Relaxed structures: P6/mmm TaB2(10-12) on P42/mnm FeGa3(001)

2 cells of TaB2(10-12) on 1 of FeGa3(001), with [1-210] along [100]; the film is strained by +0.1% and −1.8% in the plane and +0.4% along its normal. The learned potential PET-MAD placed the film on the substrate, for up to three pairs of terminations. DFT then relaxed up to 6 Å on each side of the interface, with the rest of the substrate held and the rest of the film rigid, and the same atoms of each slab alone.

The interface (32 B, 14 Fe, 42 Ga and 16 Ta atoms), relaxed in r2SCAN+rVV10:
104
Lattice="6.1677 0 0 0 6.1677 0 0 0 48" pbc="T T F"
Ga 5.197 1.046 7.218
Ga 4.296 3.467 7.321
Ga 0.485 3.198 8.4
Ga 2.995 6.121 8.354
Fe 5.194 5.211 8.539
Fe 0.89 0.898 8.678
Ga 5.188 0.991 10.126
Ga 0.973 5.196 10.115
Ga 2.158 2.087 10.246
Ga 4.057 4.047 10.244
Fe 4.046 2.122 11.813
Ga 0.004 3.089 11.788
Fe 2.128 4.041 11.822
Ga 3.091 6.158 11.795
Ga 2.126 2.126 13.347
Ga 4.042 4.042 13.347
Ga 5.21 0.958 13.517
Ga 0.958 5.21 13.517
Ga 3.084 0 15.047
Fe 0.966 0.966 15.047
Ga 0 3.084 15.047
Fe 5.202 5.202 15.047
Ga 5.21 0.958 16.578
Ga 0.958 5.21 16.578
Ga 2.126 2.126 16.747
Ga 4.042 4.042 16.747
Ga 3.084 0 18.278
Fe 4.05 2.118 18.278
Ga 0 3.084 18.278
Fe 2.118 4.05 18.278
Ga 2.126 2.126 19.808
Ga 4.042 4.042 19.808
Ga 5.21 0.958 19.978
Ga 0.958 5.21 19.978
Ga 3.084 0 21.508
Fe 0.966 0.966 21.508
Ga 0 3.084 21.508
Fe 5.202 5.202 21.508
Ga 5.21 0.958 23.039
Ga 0.958 5.21 23.039
Ga 2.126 2.126 23.208
Ga 4.042 4.042 23.208
Fe 4.043 2.125 24.721
Ga 3.063 0.004 24.785
Ga 0.002 3.078 24.756
Fe 2.107 4.053 24.753
Ga 2.114 2.11 26.267
Ga 4.069 4.017 26.251
Ga 5.25 0.98 26.35
Ga 0.886 5.139 26.459
Fe 5.151 5.281 27.902
Fe 0.977 0.997 28.011
Ga 2.865 5.803 28.042
Ga 6.03 3.26 28.402
Ga 5.067 1.109 29.047
Ga 2.255 2.739 29.063
Ta 1.064 5.006 30.213
Ta 4.19 4.914 30.254
B 1.111 1.076 30.512
B 4.149 1.016 30.875
B 2.615 0.314 31.112
B 5.731 0.323 31.19
Ta 2.626 2.605 31.731
Ta 5.704 2.614 31.686
B 2.616 4.95 32.07
B 5.722 4.948 32.079
B 1.085 4.208 32.516
B 4.166 4.197 32.537
Ta 4.173 0.345 33.088
Ta 1.092 0.351 33.063
B 1.081 2.691 33.494
B 4.177 2.69 33.51
B 2.629 1.948 34
B 5.712 1.948 33.978
Ta 2.626 4.278 34.438
Ta 5.716 4.275 34.449
B 2.627 0.446 34.935
B 5.714 0.445 34.929
B 1.086 5.875 35.386
B 4.171 5.875 35.411
Ta 1.089 2.04 35.868
Ta 4.172 2.04 35.868
B 1.088 4.388 36.323
B 4.172 4.388 36.323
B 2.63 3.641 36.783
B 5.714 3.641 36.783
Ta 2.63 5.967 37.283
Ta 5.714 5.967 37.283
B 2.63 2.137 37.72
B 5.714 2.137 37.72
B 1.088 1.366 38.186
B 4.172 1.366 38.186
Ta 1.088 3.744 38.616
Ta 4.171 3.744 38.616
B 1.089 6.046 39.284
B 4.172 6.046 39.284
B 2.629 5.32 39.754
B 5.713 5.32 39.754
Ta 2.629 1.551 39.977
Ta 5.713 1.551 39.977
B 2.629 3.788 40.57
B 5.713 3.788 40.57
B 1.086 3.01 40.819
B 4.17 3.01 40.819

The strained slab of P6/mmm TaB2(10-12) alone (32 B and 16 Ta atoms), relaxed in r2SCAN+rVV10:
48
Lattice="6.1677 0 0 0 6.1677 0 0 0 24" pbc="T T F"
B 2.607 0.614 6.849
B 5.691 0.614 6.849
Ta 1.065 5.052 6.815
Ta 4.15 5.052 6.815
B 1.066 1.185 7.083
B 4.15 1.185 7.083
Ta 2.608 2.676 8.064
Ta 5.691 2.676 8.064
B 2.608 5.017 8.53
B 5.691 5.017 8.531
B 1.066 4.257 8.964
B 4.15 4.257 8.964
Ta 1.066 0.418 9.449
Ta 4.15 0.418 9.449
B 1.066 2.747 9.894
B 4.15 2.747 9.894
B 2.608 1.997 10.345
B 5.691 1.997 10.345
Ta 2.608 4.338 10.834
Ta 5.691 4.338 10.834
B 2.608 0.501 11.288
B 5.691 0.501 11.288
B 1.066 5.937 11.783
B 4.15 5.937 11.783
Ta 1.066 2.094 12.254
Ta 4.15 2.094 12.254
B 1.066 4.442 12.708
B 4.149 4.442 12.708
B 2.607 3.695 13.168
B 5.691 3.695 13.168
Ta 2.607 6.021 13.668
Ta 5.691 6.021 13.668
B 2.607 2.192 14.106
B 5.691 2.192 14.106
B 1.065 1.42 14.571
B 4.149 1.42 14.571
Ta 1.065 3.798 15.001
Ta 4.149 3.798 15.001
B 1.066 6.1 15.669
B 4.15 6.1 15.669
B 2.607 5.374 16.139
B 5.691 5.374 16.139
Ta 2.607 1.606 16.362
Ta 5.691 1.606 16.362
B 2.606 3.843 16.955
B 5.69 3.843 16.955
B 1.063 3.064 17.204
B 4.147 3.064 17.204

The interface (32 B, 14 Fe, 42 Ga and 16 Ta atoms), relaxed in r2SCAN+rVV10:
104
Lattice="6.1677 0 0 0 6.1677 0 0 0 48" pbc="T T F"
Ga 2.208 2.197 7.142
Ga 3.964 3.948 7.147
Ga 0.009 3.088 8.315
Ga 3.071 6.151 8.325
Fe 0.884 0.885 8.529
Fe 5.279 5.283 8.524
Ga 5.145 1.02 9.998
Ga 1.008 5.152 10.013
Ga 2.113 2.107 10.178
Ga 4.065 4.058 10.184
Fe 4.043 2.126 11.736
Ga 0.001 3.076 11.731
Fe 2.124 4.043 11.739
Ga 3.086 6.166 11.731
Ga 2.126 2.126 13.272
Ga 4.042 4.042 13.272
Ga 5.21 0.958 13.442
Ga 0.958 5.21 13.442
Ga 3.084 0 14.972
Fe 0.966 0.966 14.972
Ga 0 3.084 14.972
Fe 5.202 5.202 14.972
Ga 5.21 0.958 16.503
Ga 0.958 5.21 16.503
Ga 2.126 2.126 16.672
Ga 4.042 4.042 16.672
Ga 3.084 0 18.203
Fe 4.05 2.118 18.203
Ga 0 3.084 18.203
Fe 2.118 4.05 18.203
Ga 2.126 2.126 19.733
Ga 4.042 4.042 19.733
Ga 5.21 0.958 19.903
Ga 0.958 5.21 19.903
Ga 3.084 0 21.433
Fe 0.966 0.966 21.433
Ga 0 3.084 21.433
Fe 5.202 5.202 21.433
Ga 5.21 0.958 22.964
Ga 0.958 5.21 22.964
Ga 2.126 2.126 23.133
Ga 4.042 4.042 23.133
Ga 6.153 3.076 24.627
Fe 4.035 2.107 24.658
Fe 2.116 4.022 24.665
Ga 3.074 6.144 24.675
Ga 2.041 2.087 26.138
Ga 4.092 3.986 26.22
Ga 5.127 0.983 26.389
Ga 0.933 5.034 26.404
Fe 0.837 0.791 27.801
Ga 3.049 6.031 27.799
Fe 5.31 5.238 27.993
Ga 6.024 2.943 28.088
Ga 2.351 2.162 28.95
Ga 3.752 4.058 29.322
Ta 0.048 1.145 30.323
Ta 0.025 4.279 30.406
B 2.282 1.155 30.911
B 2.254 4.245 30.878
B 1.571 5.796 31.195
B 1.538 2.698 31.273
Ta 3.859 2.685 31.788
Ta 3.848 5.769 31.81
B 0.021 2.695 32.188
B 0.027 5.785 32.182
B 5.44 1.151 32.626
B 5.451 4.235 32.656
Ta 1.593 1.157 33.193
Ta 1.596 4.241 33.192
B 3.938 1.15 33.612
B 3.939 4.234 33.608
B 3.19 2.692 34.084
B 3.193 5.777 34.079
Ta 5.516 2.696 34.547
Ta 5.525 5.783 34.548
B 1.688 2.696 35.037
B 1.687 5.776 35.039
B 0.947 1.152 35.507
B 0.947 4.237 35.507
Ta 3.277 1.151 35.971
Ta 3.277 4.235 35.971
B 5.625 1.151 36.426
B 5.625 4.235 36.426
B 4.878 2.693 36.886
B 4.878 5.777 36.886
Ta 1.036 2.693 37.386
Ta 1.036 5.777 37.386
B 3.374 2.693 37.823
B 3.374 5.777 37.823
B 2.603 1.151 38.289
B 2.603 4.234 38.289
Ta 4.981 1.15 38.719
Ta 4.981 4.234 38.719
B 1.115 1.151 39.387
B 1.115 4.235 39.387
B 0.389 2.692 39.856
B 0.389 5.776 39.856
Ta 2.788 2.692 40.08
Ta 2.788 5.776 40.08
B 5.025 2.691 40.673
B 5.025 5.775 40.673
B 4.247 1.148 40.922
B 4.247 4.232 40.922

The interface (32 B, 14 Fe, 42 Ga and 16 Ta atoms), relaxed in r2SCAN+rVV10:
104
Lattice="6.1677 0 0 0 6.1677 0 0 0 48" pbc="T T F"
Ga 5.197 1.046 7.451
Ga 4.296 3.467 7.554
Ga 0.485 3.198 8.633
Ga 2.995 6.121 8.587
Fe 5.194 5.211 8.772
Fe 0.89 0.898 8.911
Ga 0.973 5.196 10.348
Ga 5.188 0.991 10.359
Ga 2.158 2.087 10.479
Ga 4.057 4.047 10.477
Fe 4.046 2.122 12.046
Ga 0.004 3.089 12.021
Ga 3.091 6.158 12.028
Fe 2.128 4.041 12.054
Ga 2.126 2.126 13.58
Ga 4.042 4.042 13.58
Ga 5.21 0.958 13.75
Ga 0.958 5.21 13.75
Ga 3.084 0 15.28
Fe 0.966 0.966 15.28
Ga 0 3.084 15.28
Fe 5.202 5.202 15.28
Ga 5.21 0.958 16.811
Ga 0.958 5.21 16.811
Ga 2.126 2.126 16.98
Ga 4.042 4.042 16.98
Ga 3.084 0 18.511
Fe 4.05 2.118 18.511
Ga 0 3.084 18.511
Fe 2.118 4.05 18.511
Ga 2.126 2.126 20.041
Ga 4.042 4.042 20.041
Ga 5.21 0.958 20.211
Ga 0.958 5.21 20.211
Ga 3.084 0 21.741
Fe 0.966 0.966 21.741
Ga 0 3.084 21.741
Fe 5.202 5.202 21.741
Ga 5.21 0.958 23.271
Ga 0.958 5.21 23.271
Ga 2.126 2.126 23.441
Ga 4.042 4.042 23.441
Fe 4.053 2.122 24.97
Ga 6.151 3.131 24.956
Fe 2.117 4.04 24.967
Ga 3.128 6.14 24.983
Ga 2.048 2.081 26.402
Ga 5.302 0.976 26.577
Ga 4.121 3.927 26.653
Ga 0.863 5.108 26.683
Ga 2.983 5.929 27.986
Fe 0.951 0.863 28.114
Fe 5.166 5.352 28.489
Ga 0.521 3.456 28.719
Ga 5.01 1.701 29.031
Ga 2.649 2.257 29.074
B 0.52 5.559 29.883
B 3.637 5.38 30.037
B 2.056 0.106 30.247
B 5.141 0.033 30.459
Ta 5.125 3.894 30.997
Ta 2.064 3.93 31.065
B 2.073 1.583 31.315
B 5.142 1.564 31.329
B 0.529 2.291 31.806
B 3.606 2.298 31.861
Ta 0.514 6.143 32.307
Ta 3.608 6.144 32.34
B 0.513 3.795 32.79
B 3.609 3.793 32.818
B 2.063 4.569 33.285
B 5.148 4.552 33.267
Ta 2.059 2.217 33.769
Ta 5.155 2.221 33.785
B 2.063 6.06 34.217
B 5.148 6.057 34.201
B 0.525 0.636 34.678
B 3.604 0.636 34.689
Ta 0.517 4.477 35.133
Ta 3.608 4.474 35.141
B 0.522 2.137 35.628
B 3.606 2.137 35.628
B 2.063 2.871 36.095
B 5.147 2.871 36.095
Ta 2.064 0.533 36.58
Ta 5.147 0.533 36.58
B 2.064 4.358 37.028
B 5.148 4.358 37.028
B 0.522 5.112 37.487
B 3.606 5.112 37.487
Ta 0.521 2.775 37.951
Ta 3.605 2.775 37.951
B 0.522 0.446 38.436
B 3.606 0.446 38.436
B 2.064 1.216 38.897
B 5.148 1.216 38.897
Ta 2.064 5.004 39.316
Ta 5.148 5.004 39.316
B 2.063 2.769 40.093
B 5.147 2.769 40.093
B 0.52 3.457 40.265
B 3.604 3.457 40.265
Ta 0.522 1.127 40.611
Ta 3.606 1.127 40.611

The strained slab of P6/mmm TaB2(10-12) alone (32 B and 16 Ta atoms), relaxed in r2SCAN+rVV10:
48
Lattice="6.1677 0 0 0 6.1677 0 0 0 24" pbc="T T F"
B 0.526 5.407 6.741
B 3.61 5.407 6.741
B 2.068 0.01 6.999
B 5.152 0.01 6.999
Ta 2.068 3.924 7.611
Ta 5.152 3.924 7.611
B 2.068 1.532 7.848
B 5.152 1.532 7.848
B 0.526 2.254 8.324
B 3.61 2.254 8.324
Ta 0.526 6.128 8.98
Ta 3.61 6.128 8.98
B 0.526 3.751 9.377
B 3.61 3.751 9.377
B 2.068 4.525 9.846
B 5.152 4.525 9.846
Ta 2.068 2.197 10.353
Ta 5.152 2.197 10.353
B 2.068 6.021 10.815
B 5.152 6.021 10.815
B 0.526 0.61 11.286
B 3.61 0.61 11.286
Ta 0.526 4.441 11.729
Ta 3.61 4.441 11.729
B 0.526 2.107 12.221
B 3.61 2.107 12.221
B 2.068 2.841 12.688
B 5.152 2.841 12.688
Ta 2.068 0.503 13.173
Ta 5.152 0.503 13.173
B 2.068 4.328 13.621
B 5.152 4.328 13.621
B 0.526 5.082 14.081
B 3.61 5.082 14.081
Ta 0.525 2.745 14.544
Ta 3.609 2.745 14.544
B 0.526 0.416 15.029
B 3.61 0.416 15.029
B 2.068 1.186 15.49
B 5.152 1.186 15.49
Ta 2.069 4.974 15.909
Ta 5.152 4.974 15.909
B 2.067 2.739 16.686
B 5.151 2.739 16.686
B 0.524 3.427 16.858
B 3.608 3.427 16.858
Ta 0.526 1.097 17.204
Ta 3.61 1.097 17.204
